Relaxed surfaces of Gd5Sb3 (P63/mcm)

Miller indices refer to the conventional cell with roughly a = 9.0 Å, c = 6.3 Å. A slab's termination, or an adsorbate's site, needn't be the most stable one. Unless it was free, the lattice is the bulk crystal's, which may come from another functional.

A (10-10) slab (20 Gd and 12 Sb atoms, net moment 155.5 μB), relaxed in r2SCAN+rVV10:
32
Lattice="6.3468 0 0 0 9.0732 0 0 0 29.317" pbc="T T F"
Sb 1.587 2.703 7.666
Sb 4.76 6.37 7.666
Gd 0 0 8.157
Gd 3.173 0 8.157
Gd 4.76 3.422 8.622
Gd 1.587 5.651 8.622
Sb 4.76 1.071 10.701
Gd 1.587 2.273 10.738
Gd 4.76 6.801 10.738
Sb 1.587 8.002 10.701
Gd 4.76 3.408 12.714
Gd 1.587 5.665 12.714
Gd 0 0 13.331
Gd 3.173 0 13.331
Sb 1.587 2.781 13.785
Sb 4.76 6.292 13.785
Sb 4.76 1.755 15.532
Sb 1.587 7.318 15.532
Gd 0 4.537 15.986
Gd 3.173 4.537 15.986
Gd 1.587 1.128 16.603
Gd 4.76 7.945 16.603
Gd 4.76 2.264 18.579
Sb 1.587 3.465 18.616
Sb 4.76 5.608 18.616
Gd 1.587 6.809 18.579
Gd 1.587 1.115 20.695
Gd 4.76 7.959 20.695
Gd 0 4.537 21.16
Gd 3.173 4.537 21.16
Sb 4.76 1.834 21.651
Sb 1.587 7.239 21.651

A (11-22) slab (40 Gd and 24 Sb atoms, net moment 319.8 μB), relaxed in r2SCAN+rVV10:
64
Lattice="11.0727 0 0 0 15.7153 0 0 0 24.6044" pbc="T T F"
Sb 7.386 0 7.826
Sb 6.71 4.822 8.042
Sb 6.71 10.893 8.042
Gd 1.976 1.888 8.067
Gd 1.976 13.828 8.067
Gd 8.994 2.629 8.261
Gd 3.539 5.141 8.287
Gd 3.539 10.574 8.287
Gd 8.994 13.086 8.261
Sb 0.399 4.694 8.452
Sb 0.399 11.021 8.452
Gd 6.517 7.858 8.633
Gd 0.734 7.858 8.824
Sb 10.88 0 9.104
Gd 5.536 2.023 9.12
Gd 5.536 13.692 9.12
Sb 3.683 7.858 10.023
Gd 9.145 5.795 10.284
Gd 9.145 9.921 10.284
Sb 3.128 3.048 10.772
Sb 3.128 12.667 10.772
Gd 10.967 2.615 10.953
Gd 5.453 5.254 10.966
Gd 5.453 10.461 10.966
Gd 10.967 13.101 10.953
Gd 8.243 0 11.079
Gd 2.676 0 11.207
Sb 7.8 3.04 11.298
Sb 7.8 12.676 11.298
Gd 1.752 5.879 11.578
Gd 1.752 9.836 11.578
Sb 7.271 7.858 11.728
Sb 10.998 0 12.876
Gd 5.444 1.979 13.026
Gd 5.444 13.737 13.026
Sb 10.469 4.818 13.307
Sb 10.469 10.897 13.307
Gd 4.52 7.858 13.398
Gd 10.026 7.858 13.525
Gd 1.743 2.604 13.638
Gd 1.743 13.111 13.638
Gd 7.302 5.243 13.652
Gd 7.302 10.472 13.652
Sb 4.068 4.81 13.833
Sb 4.068 10.905 13.833
Gd 9.125 2.063 14.32
Gd 9.125 13.652 14.32
Sb 3.513 0 14.582
Gd 1.66 5.835 15.484
Sb 7.389 7.858 15.501
Gd 1.66 9.88 15.484
Gd 6.463 0 15.78
Gd 0.68 0 15.971
Sb 6.798 3.163 16.153
Sb 6.798 12.552 16.153
Gd 3.657 2.717 16.318
Gd 9.275 5.228 16.343
Gd 9.275 10.487 16.343
Gd 3.657 12.999 16.318
Gd 5.22 5.97 16.537
Gd 5.22 9.745 16.537
Sb 0.486 3.036 16.562
Sb 0.486 12.68 16.562
Sb 10.883 7.858 16.778

A (10-12) slab (40 Gd and 24 Sb atoms, net moment 315.9 μB), relaxed in r2SCAN+rVV10:
64
Lattice="9.0732 0 0 0 16.9485 0 0 0 26.484" pbc="T T F"
Sb 1.634 5.655 7.697
Sb 2.902 14.129 7.697
Gd 0.192 8.292 8.264
Gd 4.345 16.766 8.264
Gd 8 4.535 8.484
Gd 5.609 13.009 8.484
Sb 5.397 2.812 8.62
Sb 8.213 11.286 8.62
Gd 2.239 2.989 9.019
Gd 4.42 5.856 9.046
Gd 2.297 11.463 9.019
Gd 0.117 14.33 9.046
Gd 7.893 1.304 9.789
Gd 5.717 9.778 9.789
Sb 1.682 0.122 9.946
Sb 2.854 8.596 9.946
Sb 7.252 6.986 10.365
Sb 6.358 15.46 10.365
Gd 1.131 6.019 11.045
Gd 3.406 14.494 11.045
Gd 4.513 1.103 11.26
Gd 0.023 9.578 11.26
Sb 3.522 4.166 11.74
Sb 1.015 12.64 11.74
Gd 6.761 4.182 11.8
Gd 6.848 12.656 11.8
Gd 4.59 7.17 12.201
Gd 9.02 15.645 12.201
Gd 1.101 2.371 12.565
Gd 3.436 10.845 12.565
Sb 7.26 1.331 12.963
Sb 6.35 9.805 12.963
Sb 1.813 8.176 13.521
Sb 2.723 16.65 13.521
Gd 7.973 7.136 13.919
Gd 5.637 15.61 13.919
Gd 4.483 2.336 14.283
Gd 0.053 10.811 14.283
Gd 2.312 5.325 14.684
Sb 5.551 5.341 14.744
Gd 2.225 13.799 14.684
Sb 8.059 13.815 14.744
Gd 4.56 8.403 15.224
Gd 9.05 16.878 15.224
Gd 7.943 3.487 15.439
Gd 5.667 11.962 15.439
Sb 1.821 2.521 16.119
Sb 2.715 10.995 16.119
Sb 6.219 0.911 16.538
Sb 7.391 9.385 16.538
Gd 1.18 8.203 16.695
Gd 3.356 16.677 16.695
Gd 4.654 3.651 17.438
Gd 8.956 12.125 17.438
Gd 6.834 6.518 17.465
Gd 6.776 14.993 17.465
Sb 3.676 6.695 17.864
Sb 0.861 15.169 17.864
Gd 1.073 4.972 18
Gd 3.464 13.446 18
Gd 8.881 1.215 18.22
Gd 4.729 9.689 18.22
Sb 7.439 3.852 18.787
Sb 6.171 12.326 18.787

A (21-31) slab (40 Gd and 24 Sb atoms, net moment 314.3 μB), relaxed in r2SCAN+rVV10:
64
Lattice="11.0727 0 0 3.5585 15.1917 0 0 0 25.4037" pbc="T T F"
Gd 7.197 3.285 7.842
Sb 9.047 13.636 7.795
Gd 11.106 2.634 8.225
Gd 5.409 8.967 8.224
Sb 8.62 8.927 8.403
Sb 12.149 5.606 8.579
Gd 8.16 0.049 8.729
Gd 2.978 0.136 8.666
Sb 2.344 9.559 8.666
Gd 10.926 11.389 8.713
Sb 5.821 5.957 8.777
Gd 3.501 3.788 9.044
Gd 9.023 5.817 9.012
Gd 3.666 12.487 9.301
Gd 7.243 11.58 9.359
Sb 5.582 1.638 9.816
Gd 11.029 8.029 10.275
Sb 9.027 2.851 10.432
Gd 3.52 7.126 10.558
Gd 9.09 13.813 10.958
Sb 12.296 13.367 11.08
Sb 4.966 10.21 11.199
Gd 11.063 0.68 11.349
Gd 7.293 8.23 11.338
Sb 5.921 13.885 11.328
Gd 6.372 4.465 11.453
Gd 11.876 4.478 11.453
Sb 9.624 10.713 11.541
Gd 12.829 10.25 11.736
Gd 3.648 1.726 12.152
Sb 9.245 6.076 12.327
Gd 7.347 0.852 12.359
Gd 3.567 12.501 13.045
Sb 12.742 7.277 13.076
Gd 7.265 11.627 13.252
Gd 9.157 3.103 13.668
Sb 1.289 2.64 13.863
Gd 4.541 8.888 13.95
Gd 10.111 8.875 13.95
Gd 3.62 5.123 14.066
Gd 10.923 12.673 14.055
Sb 8.551 14.66 14.075
Sb 5.948 3.143 14.205
Sb 13.249 15.177 14.323
Gd 5.382 14.732 14.446
Gd 7.394 6.227 14.846
Sb 12.96 10.502 14.971
Gd 10.957 5.324 15.129
Sb 5.331 11.715 15.588
Gd 3.671 1.773 16.045
Gd 7.248 0.866 16.103
Gd 1.89 7.536 16.391
Gd 7.413 9.565 16.36
Sb 5.092 7.396 16.627
Gd 11.061 1.964 16.691
Sb 8.57 3.794 16.738
Gd 7.936 13.217 16.738
Gd 13.826 13.304 16.675
Sb 9.838 7.747 16.825
Sb 2.294 4.426 17
Gd 5.504 4.386 17.18
Gd 10.88 10.719 17.179
Gd 3.716 10.068 17.561
Sb 5.425 14.909 17.609

A (31-40) slab (50 Gd and 30 Sb atoms, net moment 394 μB), relaxed in r2SCAN+rVV10:
80
Lattice="6.3468 0 0 0 32.714 0 0 0 26.9763" pbc="T T F"
Sb 4.76 28.959 7.724
Gd 4.76 26.04 8.55
Gd 1.587 27.974 8.631
Gd 4.76 20.045 8.738
Gd 0.004 31.474 8.831
Gd 3.169 31.474 8.831
Sb 1.587 20.936 8.909
Sb 1.587 1.509 8.966
Sb 4.76 9.78 9.303
Sb 4.76 23.129 9.403
Gd 1.587 24.124 9.527
Gd 3.189 12.418 9.576
Gd 6.331 12.418 9.576
Gd 4.76 15.913 9.732
Sb 4.76 5.059 9.824
Gd 4.76 1.982 10.082
Sb 1.587 15.124 10.323
Gd 1.587 18.215 10.272
Gd 1.587 4.143 10.61
Gd 3.189 7.618 10.87
Gd 6.331 7.618 10.87
Gd 4.76 28.758 10.861
Sb 1.587 29.874 11.093
Sb 1.587 10.341 11.319
Sb 4.76 18.547 11.412
Sb 4.76 31.931 11.548
Gd 3.184 21.389 11.672
Gd 6.336 21.389 11.672
Gd 1.587 0.371 11.849
Sb 4.76 13.708 12.041
Gd 4.76 24.82 11.954
Gd 1.587 27.068 12.367
Gd 4.76 10.664 12.479
Sb 1.587 24.014 12.667
Gd 4.76 4.721 12.89
Gd 1.587 12.918 12.899
Gd 0.013 16.296 13.079
Gd 3.161 16.296 13.079
Sb 1.587 5.958 13.201
Sb 1.587 19.129 13.353
Sb 4.76 27.426 13.624
Sb 4.76 7.882 13.775
Gd 3.186 30.259 13.897
Gd 6.334 30.259 13.897
Gd 4.76 0.923 14.077
Gd 1.587 9.119 14.087
Sb 4.76 22.54 14.309
Gd 1.587 3.177 14.497
Gd 4.76 19.486 14.609
Sb 1.587 0.132 14.936
Gd 1.587 21.734 15.023
Gd 4.76 13.469 15.127
Gd 0.011 25.165 15.304
Gd 3.163 25.165 15.304
Sb 1.587 14.623 15.428
Sb 1.587 28.008 15.565
Sb 4.76 3.5 15.657
Sb 4.76 16.681 15.883
Gd 0.016 6.222 16.107
Gd 3.158 6.222 16.107
Gd 1.587 17.797 16.116
Gd 4.76 9.697 16.366
Gd 4.76 28.339 16.704
Sb 4.76 31.431 16.653
Gd 1.587 11.859 16.894
Sb 1.587 8.782 17.152
Gd 1.587 30.641 17.244
Gd 0.016 1.423 17.4
Gd 3.158 1.423 17.4
Gd 4.76 22.43 17.449
Sb 1.587 23.425 17.574
Sb 1.587 4.06 17.673
Sb 4.76 12.331 18.01
Gd 3.177 15.08 18.145
Gd 6.343 15.08 18.145
Sb 4.76 25.619 18.068
Gd 1.587 26.51 18.239
Gd 4.76 18.58 18.346
Gd 1.587 20.514 18.427
Sb 1.587 17.596 19.252

A (21-32) slab (50 Gd and 30 Sb atoms, net moment 394.5 μB), relaxed in r2SCAN+rVV10:
80
Lattice="11.0727 0 0 3.7969 18.8457 0 0 0 25.5259" pbc="T T F"
Gd 2.029 0.735 7.62
Sb 10.001 0.094 7.73
Gd 4.042 10.022 7.785
Sb 1.961 3.853 7.888
Sb 5.147 0.37 8.158
Gd 7.278 11.243 8.156
Gd 3.805 6.245 8.318
Sb 6.33 8.117 8.523
Gd 10.042 13.851 8.642
Gd 4.808 13.778 8.662
Gd 7.608 2.134 8.947
Gd 11.373 17.289 8.87
Sb 9.294 4.694 9.043
Gd 9.473 7.828 9.026
Sb 12.636 8.404 8.995
Gd 7.452 16.488 9.063
Gd 11.18 2.158 9.761
Sb 9.834 11.02 9.839
Gd 13.01 11.482 9.83
Sb 12.964 14.67 9.831
Gd 3.862 2.906 10.053
Gd 3.846 17.119 10.09
Gd 12.054 5.7 10.475
Sb 5.089 11.32 10.463
Gd 6.612 5.771 10.598
Sb 2.41 0.132 10.826
Gd 3.786 8.421 11.204
Gd 7.465 13.199 11.22
Sb 9.466 15.59 11.212
Sb 8.859 0.401 11.316
Gd 7.53 9.336 11.282
Gd 9.489 18.752 11.267
Sb 6.194 3.044 12.036
Gd 9.348 3.563 12
Gd 11.189 12.988 12.037
Sb 9.258 6.803 12.137
Gd 11.202 9.175 12.193
Gd 3.786 13.868 12.236
Sb 1.492 3.371 12.491
Gd 12.175 16.556 12.712
Gd 6.651 16.642 12.814
Sb 2.464 10.981 13.035
Gd 0.17 0.484 13.29
Gd 3.827 5.177 13.333
Sb 5.771 7.549 13.389
Gd 3.84 1.364 13.489
Gd 5.681 10.789 13.526
Sb 8.834 11.308 13.49
Gd 7.499 5.016 14.244
Sb 6.17 13.951 14.21
Gd 7.563 1.153 14.306
Gd 11.243 5.931 14.322
Gd 9.336 14.446 14.259
Sb 9.359 17.608 14.314
Sb 12.618 14.22 14.7
Gd 8.417 8.581 14.928
Sb 9.939 3.032 15.063
Gd 2.975 8.652 15.05
Gd 3.907 16.078 15.436
Gd 11.167 11.446 15.473
Gd 2.018 2.87 15.696
Sb 5.195 3.332 15.687
Sb 5.862 18.527 15.695
Gd 3.849 12.194 15.765
Sb 2.393 5.948 16.531
Gd 5.556 6.524 16.5
Sb 5.735 9.658 16.483
Gd 11.373 16.71 16.463
Gd 7.42 12.218 16.579
Gd 7.452 15.909 16.656
Gd 4.987 0.501 16.884
Gd 10.22 0.574 16.864
Sb 8.698 6.235 17.003
Gd 11.223 8.107 17.208
Gd 7.75 3.109 17.369
Sb 9.882 13.982 17.368
Sb 13.067 10.499 17.638
Gd 10.987 4.33 17.741
Sb 5.028 14.258 17.796
Gd 12.999 13.617 17.906

A (11-21) slab (30 Gd and 18 Sb atoms, net moment 236.3 μB), relaxed in r2SCAN+rVV10 with the first 16 atoms held:
48
Lattice="11.0727 0 0 -0.0795 11.0724 0 0 0 25.5433" pbc="T T F"
Gd 3.662 0.887 11.39
Gd 0.86 3.669 11.39
Gd 6.415 3.66 11.381
Gd 3.613 6.442 11.381
Gd 10.993 7.355 11.385
Gd 7.276 11.046 11.385
Gd 7.3 7.353 12.299
Sb 9.242 4.995 12.726
Sb 4.928 9.278 12.726
Sb 9.623 9.693 13.143
Gd 9.174 1.805 13.231
Gd 1.739 9.187 13.231
Sb 1.29 1.3 13.318
Sb 5.985 1.714 13.736
Sb 1.671 5.998 13.736
Gd 3.613 3.639 14.163
Gd 7.247 3.415 7.722
Gd 3.363 7.271 7.722
Gd 2.671 0.102 7.888
Gd 8.536 0.213 7.894
Gd 0.083 2.672 7.888
Gd 0.152 8.537 7.894
Sb 5.561 1.131 8.875
Sb 1.091 5.569 8.875
Gd 3.572 3.597 8.995
Sb 5.853 5.895 9.171
Gd 9.068 5.549 9.48
Gd 5.484 9.108 9.48
Sb 8.663 8.726 9.616
Sb 9.086 2.387 10.104
Sb 2.322 9.103 10.104
Gd 0.008 0.008 10.506
Gd 10.09 7.323 15.021
Gd 7.25 10.143 15.021
Gd 11.016 3.619 15.203
Gd 7.374 4.488 15.155
Gd 4.435 7.406 15.155
Gd 3.539 11.042 15.203
Gd 0.013 0.013 15.94
Sb 8.624 1.773 16.356
Sb 1.711 8.637 16.356
Sb 2.283 2.3 16.842
Gd 5.543 1.873 17.049
Sb 4.994 5.03 17.005
Gd 1.834 5.557 17.049
Sb 9.676 5.464 17.361
Sb 5.394 9.715 17.361
Gd 7.205 7.257 17.483

A (11-20) slab (30 Gd and 18 Sb atoms, net moment 238.8 μB), relaxed in r2SCAN+rVV10:
48
Lattice="6.3468 0 0 0 15.7153 0 0 0 28.9898" pbc="T T F"
Gd 3.214 10.429 7.815
Gd 6.306 10.429 7.815
Sb 1.587 7.899 8.667
Gd 4.76 13.665 8.895
Gd 4.76 2.08 9.015
Sb 1.587 12.739 9.214
Sb 1.587 2.882 9.413
Gd 4.76 7.795 9.895
Gd 1.587 15.672 10.059
Sb 4.76 4.822 10.507
Sb 4.76 10.845 10.516
Gd 1.587 5.702 10.821
Gd 1.587 9.899 11.053
Sb 4.76 15.689 11.227
Gd 3.179 2.606 12.247
Gd 6.341 2.606 12.247
Gd 0.01 13.073 12.197
Gd 3.163 13.073 12.197
Sb 1.587 15.705 13.27
Gd 4.76 5.858 13.36
Gd 4.76 9.858 13.4
Sb 1.587 4.854 13.896
Sb 1.587 10.893 13.996
Gd 1.587 7.864 14.493
Gd 4.76 15.709 14.497
Sb 4.76 12.68 14.993
Sb 4.76 3.004 15.094
Gd 1.587 2 15.63
Gd 1.587 13.715 15.59
Sb 4.76 7.868 15.72
Gd 0.006 5.251 16.743
Gd 3.168 5.251 16.743
Gd 3.184 10.5 16.793
Gd 6.336 10.5 16.793
Sb 1.587 7.884 17.763
Gd 4.76 13.674 17.937
Gd 4.76 2.156 18.168
Sb 1.587 3.036 18.483
Sb 1.587 12.728 18.474
Gd 4.76 7.901 18.931
Gd 1.587 0.062 19.095
Sb 4.76 4.976 19.577
Sb 4.76 10.834 19.776
Gd 1.587 5.778 19.975
Gd 1.587 9.908 20.095
Sb 4.76 15.674 20.323
Gd 0.041 13.144 21.174
Gd 3.132 13.144 21.174
